Relaxed point defects in Ba2Cu2O3 (C2/m)

Each is one defect in a periodic cell, named by the atoms that it adds and removes. Nearby atoms may have rearranged, and its site needn't be the most stable one. Unless it was free, the lattice is the bulk crystal's, which may come from another functional.

N in place of one O atom (Ba16Cu16NO23, charge +1, atomic moments summing to 1.7 μB), relaxed in r2SCAN:
56
Lattice="1.2659 8.1462 -5.4385 1.2659 -8.1462 -5.4385 -12.0723 0 -5.4451" pbc="T T T"
O -8.053 0.002 -13.157
Ba -5.566 0 -12.446
Cu -9.425 0 -12.058
Cu -9.416 -4.093 -12.04
Cu -9.416 4.092 -12.037
O -4.134 -2.014 -10.876
O -4.134 2.014 -10.876
Cu 1.198 0 -9.752
Cu -5.513 -6.112 -9.702
Cu -5.522 -2.024 -9.709
Cu -5.522 2.024 -9.709
Cu -5.513 6.112 -9.702
Ba -9.349 -6.046 -9.251
Ba -2.751 -4.048 -9.331
Ba -9.374 -2.028 -9.323
Ba -2.72 -0.001 -9.325
Ba -9.375 2.026 -9.322
Ba -2.75 4.049 -9.331
Ba -9.348 6.047 -9.25
O -0.266 -4.029 -8.675
O -0.182 -0.001 -8.691
O -0.266 4.027 -8.676
O -6.902 -6.094 -8.62
O -6.923 -2.022 -8.641
O -6.923 2.02 -8.641
O -6.902 6.092 -8.62
O -2.639 -6.092 -7.706
O -9.274 -4.026 -7.651
O -2.617 -2.02 -7.684
O -2.617 2.021 -7.685
O -9.273 4.027 -7.653
O -2.639 6.093 -7.705
O -9.357 0 -7.635
Ba -0.192 -6.047 -7.077
Ba -0.193 6.045 -7.077
Ba -6.788 -4.048 -6.995
Ba -0.166 -2.028 -7.005
Ba -6.818 -0.001 -7.001
Ba -0.166 2.028 -7.004
Ba -6.787 4.049 -6.995
Cu -4.026 -6.113 -6.621
Cu -4.017 -2.024 -6.615
Cu -10.737 0 -6.574
Cu -4.016 2.023 -6.615
Cu -4.026 6.112 -6.621
O 1.268 -4.033 -5.44
O -5.406 -2.015 -5.449
O 1.267 -0.001 -5.441
O -5.406 2.014 -5.449
O 1.265 4.033 -5.442
Cu -0.124 -4.091 -4.29
Cu -0.115 -0.001 -4.271
Cu -0.124 4.091 -4.289
Ba -3.973 -0.002 -3.88
O -1.486 -0.002 -3.17
N 0 0 -0.002
